Relaxed structures: P213 ZrOS(110) on R-3m RbLuO2(0001)

2 cells of ZrOS(110) on 10 of RbLuO2(0001), with [001] along [1-100]; the film is strained by +4.3% and +2.1% in the plane and −2.8% along its normal. The learned potential PET-MAD placed the film on the substrate, for up to three pairs of terminations. DFT then relaxed up to 6 Å on each side of the interface, with the rest of the substrate held and the rest of the film rigid, and the same atoms of each slab alone.

The interface (30 Lu, 100 O, 30 Rb, 40 S and 40 Zr atoms), relaxed in r2SCAN+rVV10:
240
Lattice="-5.0497 -2.9154 0 8.4161 -14.5771 0 0 0 53.76" pbc="T T F"
Rb 4.958 -14.633 6.823
Rb 3.274 -11.717 6.823
Rb 1.591 -8.802 6.823
Rb -0.092 -5.886 6.823
Rb -1.775 -2.971 6.823
O 4.996 -12.663 8.703
O 3.313 -9.748 8.703
O 1.63 -6.832 8.703
O -0.053 -3.917 8.703
O -1.737 -1.001 8.703
O 3.402 -15.527 8.783
O 1.719 -12.611 8.783
O 0.036 -9.696 8.783
O -1.648 -6.781 8.783
O -3.331 -3.865 8.783
Lu 6.741 -13.599 9.783
Lu 5.058 -10.683 9.783
Lu 3.375 -7.768 9.783
Lu 1.692 -4.853 9.783
Lu 0.008 -1.937 9.783
Lu 3.351 -13.613 9.887
Lu 1.668 -10.697 9.887
Lu -0.015 -7.782 9.887
Lu -1.699 -4.866 9.887
Lu -3.382 -1.951 9.887
O 5.065 -14.568 11.011
O 3.382 -11.652 11.011
O 6.707 -11.677 10.975
O 5.024 -8.761 10.975
O 1.698 -8.737 11.011
O 0.015 -5.821 11.011
O 3.34 -5.846 10.975
O -1.668 -2.906 11.011
O 1.657 -2.93 10.975
O -0.026 -0.015 10.975
Rb 3.366 -15.549 13.061
Rb 1.683 -12.634 13.061
Rb 5.05 -12.633 13.061
Rb 0 -9.718 13.061
Rb 3.366 -9.718 13.061
Rb -1.683 -6.803 13.061
Rb 1.683 -6.803 13.061
Rb -3.366 -3.887 13.061
Rb 0 -3.887 13.061
Rb -1.683 -0.972 13.061
O 3.366 -13.605 15.172
O 6.733 -13.605 15.172
O 1.683 -10.69 15.172
O 5.05 -10.69 15.172
O 0 -7.775 15.172
O 3.366 -7.775 15.172
O -1.683 -4.859 15.172
O 1.683 -4.859 15.172
O -3.366 -1.944 15.172
O 0 -1.944 15.172
Lu 5.05 -14.577 16.283
Lu 3.366 -11.662 16.283
Lu 6.733 -11.662 16.283
Lu 1.683 -8.746 16.283
Lu 5.05 -8.746 16.283
Lu 0 -5.831 16.283
Lu 3.366 -5.831 16.283
Lu -1.683 -2.915 16.283
Lu 1.683 -2.915 16.283
Lu 0 0 16.283
O 3.366 -15.549 17.394
O 1.683 -12.634 17.394
O 5.05 -12.633 17.394
O 0 -9.718 17.394
O 3.366 -9.718 17.394
O -1.683 -6.803 17.394
O 1.683 -6.803 17.394
O -3.366 -3.887 17.394
O 0 -3.887 17.394
O -1.683 -0.972 17.394
Rb 3.366 -13.605 19.506
Rb 6.733 -13.605 19.506
Rb 1.683 -10.69 19.506
Rb 5.05 -10.69 19.506
Rb 0 -7.775 19.506
Rb 3.366 -7.775 19.506
Rb -1.683 -4.859 19.506
Rb 1.683 -4.859 19.506
Rb -3.366 -1.944 19.506
Rb 0 -1.944 19.506
O 1.705 -14.564 21.616
O 5.026 -14.593 21.579
O 3.344 -11.675 21.571
O 0.026 -11.642 21.616
O 1.658 -8.754 21.574
O -1.663 -8.732 21.622
O -3.358 -5.821 21.629
O -0.029 -5.844 21.586
O -5.039 -2.913 21.625
O -1.715 -2.933 21.591
Lu 5.052 -12.629 22.666
Lu 3.375 -9.713 22.659
Lu 1.685 -6.798 22.672
Lu -0.005 -3.884 22.693
Lu -1.686 -0.977 22.691
Lu 3.342 -15.558 22.78
Lu 1.671 -12.639 22.792
Lu -0.015 -9.726 22.781
Lu -1.705 -6.817 22.792
Lu -3.401 -3.905 22.777
O 5.008 -10.71 23.727
O 3.327 -7.799 23.743
O 5.071 -16.494 23.826
O 3.415 -13.579 23.826
O 6.681 -13.627 23.757
O 1.736 -10.656 23.822
O 0.047 -7.745 23.84
O 1.635 -4.892 23.76
O -1.649 -4.848 23.83
O -0.062 -1.975 23.776
Rb 5.108 -14.535 25.704
Rb 3.503 -11.566 25.744
Rb 1.774 -8.714 25.694
Rb 0.072 -5.754 25.735
Rb -1.828 -3.009 25.766
S 1.278 -13.172 27.883
S -2.942 -5.837 27.877
S 4.249 -16.55 28.398
S 0.006 -9.246 28.437
O 3.195 -10.497 28.613
O -0.987 -3.219 28.627
Zr 2.129 -15.318 28.966
Zr 2.939 -5.099 28.956
O 6.584 -14.506 29.149
O 2.352 -7.213 29.147
Zr 3.891 -8.731 29.216
Zr -0.287 -1.445 29.204
Zr 2.469 -11.927 29.831
Zr -1.735 -4.629 29.838
O 3.267 -13.964 29.868
O -0.964 -6.674 29.867
Zr 5.067 -14.764 30.514
O 0.437 -11.683 30.499
Zr 0.836 -7.477 30.511
O -3.764 -4.387 30.509
S 5.228 -12.098 30.56
S 1.01 -4.809 30.563
S -1.587 -2.155 31.248
S 2.61 -9.447 31.252
S 3.233 -16.404 31.778
S -0.98 -9.122 31.788
O 5.327 -14.294 32.519
S 2.29 -12.836 32.482
Zr 4.986 -8.847 32.538
O 1.112 -7.006 32.515
S -1.918 -5.551 32.488
Zr 0.777 -1.56 32.541
Zr 6.016 -12.339 33.077
Zr 1.808 -5.053 33.079
O 4.581 -10.789 33.248
O 0.373 -3.5 33.248
O 0.986 -10.4 33.701
O -3.222 -3.112 33.701
Zr 4.563 -15.659 33.888
Zr 0.355 -8.37 33.888
Zr 2.867 -11.044 34.415
S 3.095 -8.432 34.441
Zr -1.341 -3.755 34.415
S -1.113 -1.144 34.441
O 2.544 -15.294 34.456
O -1.665 -8.006 34.456
S 4.734 -13.111 35.116
S 0.526 -5.822 35.116
S 1.153 -12.746 35.754
S -3.055 -5.457 35.754
S 4.392 -16.507 36.428
O 3.215 -10.636 36.416
S 0.184 -9.218 36.428
O -0.993 -3.348 36.416
Zr 7.062 -12.485 36.456
Zr 2.854 -5.196 36.456
Zr 3.919 -8.706 36.983
Zr -0.289 -1.417 36.983
O 6.685 -14.433 37.173
O 2.477 -7.144 37.173
O 3.09 -14.045 37.626
O -1.118 -6.756 37.626
Zr 2.459 -12.014 37.813
Zr -1.749 -4.726 37.813
Zr 4.971 -14.688 38.34
Zr 0.763 -7.399 38.34
S 5.199 -12.076 38.366
O 0.44 -11.65 38.38
S 0.991 -4.788 38.366
O -3.769 -4.361 38.38
S 2.63 -9.467 39.041
S -1.578 -2.178 39.041
S 3.257 -16.39 39.679
S -0.951 -9.102 39.679
O 5.319 -14.28 40.341
O 1.111 -6.992 40.341
S 2.288 -12.863 40.352
Zr 4.958 -8.84 40.381
S -1.92 -5.574 40.352
Zr 0.75 -1.552 40.381
Zr 6.023 -12.35 40.908
Zr 1.815 -5.062 40.908
O 4.581 -10.789 41.098
O 0.373 -3.5 41.098
O 0.986 -10.4 41.551
O -3.222 -3.112 41.551
Zr 4.563 -15.659 41.738
Zr 0.355 -8.37 41.738
O 2.529 -15.285 42.288
Zr 2.868 -11.014 42.267
S 3.116 -8.447 42.308
O -1.679 -7.996 42.288
Zr -1.34 -3.725 42.267
S -1.092 -1.158 42.308
S 4.702 -13.121 43.009
S 0.494 -5.833 43.009
S 1.174 -12.78 43.54
S -3.034 -5.492 43.54
S 4.363 -16.471 44.239
S 0.155 -9.182 44.239
Zr 7.019 -12.386 44.289
O 3.196 -10.629 44.313
Zr 2.811 -5.097 44.289
O -1.012 -3.34 44.313
O 6.795 -14.341 44.915
O 2.587 -7.052 44.915
Zr 3.98 -8.739 44.975
Zr -0.229 -1.45 44.975
O 2.964 -14.119 45.632
Zr 2.409 -12.037 45.593
O -1.244 -6.831 45.632
Zr -1.799 -4.749 45.593
Zr 5.075 -14.649 45.868
Zr 0.867 -7.36 45.868
O 0.546 -11.72 46.143
O -3.662 -4.431 46.143
S 5.096 -12.229 46.419
S 0.888 -4.941 46.419
S 2.35 -9.15 46.932
S -1.858 -1.862 46.932

The strained slab of P213 ZrOS(110) alone (40 O, 40 S and 40 Zr atoms), relaxed in r2SCAN+rVV10:
120
Lattice="-5.0497 -2.9154 0 8.4161 -14.5771 0 0 0 33.6" pbc="T T F"
S 1.3 -13.119 7.29
S -2.908 -5.83 7.29
S 4.25 -16.483 7.808
S 0.042 -9.194 7.807
O 3.234 -10.478 8.053
O -0.974 -3.19 8.053
Zr 2.134 -15.27 8.33
Zr -2.074 -7.982 8.33
O 6.6 -14.466 8.578
Zr 3.91 -8.701 8.595
O 2.392 -7.178 8.578
Zr -0.298 -1.413 8.595
Zr 2.495 -11.899 9.22
Zr -1.713 -4.61 9.221
O 3.246 -13.96 9.296
O -0.962 -6.672 9.295
Zr 5.069 -14.74 9.903
O 0.452 -11.642 9.887
Zr 0.86 -7.452 9.903
O -3.756 -4.353 9.888
S 5.239 -12.079 9.957
S 1.031 -4.79 9.957
S 2.629 -9.407 10.656
S -1.579 -2.119 10.656
S 3.252 -16.384 11.198
S -0.956 -9.096 11.198
O 5.332 -14.263 11.916
S 2.299 -12.805 11.887
Zr 5 -8.811 11.923
O 1.123 -6.975 11.916
S -1.909 -5.517 11.887
Zr 0.791 -1.522 11.923
Zr 6.032 -12.31 12.473
Zr 1.824 -5.022 12.473
O 4.598 -10.756 12.647
O 0.39 -3.468 12.647
O 1.003 -10.368 13.1
O -3.205 -3.08 13.1
Zr 4.58 -15.627 13.288
Zr 0.372 -8.338 13.288
Zr 2.884 -11.011 13.814
S 3.112 -8.4 13.84
Zr -1.324 -3.723 13.814
S -1.096 -1.112 13.84
O 2.56 -15.262 13.855
O -1.648 -7.974 13.855
S 4.751 -13.079 14.516
S 0.542 -5.79 14.516
S 1.17 -12.714 15.154
S -3.038 -5.425 15.154
S 4.409 -16.475 15.827
O 3.232 -10.604 15.816
S 0.201 -9.186 15.827
O -0.976 -3.316 15.816
Zr 7.079 -12.453 15.855
Zr 2.871 -5.164 15.855
Zr 3.936 -8.674 16.382
Zr -0.273 -1.385 16.382
O 6.702 -14.401 16.572
O 2.494 -7.112 16.572
O 3.107 -14.012 17.025
O -1.101 -6.724 17.025
Zr 2.476 -11.982 17.212
Zr -1.732 -4.694 17.212
Zr 4.988 -14.656 17.739
Zr 0.78 -7.367 17.739
S 5.216 -12.044 17.765
O 0.456 -11.618 17.78
S 1.008 -4.756 17.765
O -3.752 -4.329 17.78
S 2.647 -9.435 18.441
S -1.561 -2.146 18.441
S 3.274 -16.358 19.079
S -0.934 -9.069 19.079
O 5.336 -14.248 19.741
O 1.128 -6.96 19.741
S 2.305 -12.831 19.752
Zr 4.975 -8.808 19.78
S -1.903 -5.542 19.752
Zr 0.767 -1.52 19.78
Zr 6.04 -12.318 20.307
Zr 1.831 -5.03 20.307
O 4.598 -10.756 20.497
O 0.39 -3.468 20.497
O 1.003 -10.368 20.95
O -3.205 -3.08 20.95
Zr 4.58 -15.627 21.137
Zr 0.372 -8.338 21.137
O 2.546 -15.253 21.687
Zr 2.885 -10.982 21.666
S 3.132 -8.415 21.708
O -1.662 -7.964 21.687
Zr -1.323 -3.693 21.666
S -1.075 -1.126 21.708
S 4.719 -13.089 22.408
S 0.511 -5.801 22.408
S 1.191 -12.748 22.94
S -3.017 -5.46 22.94
S 4.38 -16.439 23.638
S 0.172 -9.15 23.638
Zr 7.036 -12.354 23.689
O 3.213 -10.597 23.712
Zr 2.828 -5.065 23.689
O -0.995 -3.308 23.712
O 6.812 -14.309 24.315
O 2.604 -7.02 24.315
Zr 3.996 -8.707 24.374
Zr -0.212 -1.418 24.374
O 2.981 -14.087 25.031
Zr 2.426 -12.005 24.992
O -1.227 -6.799 25.031
Zr -1.782 -4.717 24.992
Zr 5.092 -14.617 25.268
Zr 0.884 -7.328 25.268
O 0.563 -11.687 25.542
O -3.645 -4.399 25.542
S 5.113 -12.197 25.819
S 0.905 -4.909 25.819
S 2.367 -9.118 26.332
S -1.841 -1.83 26.332
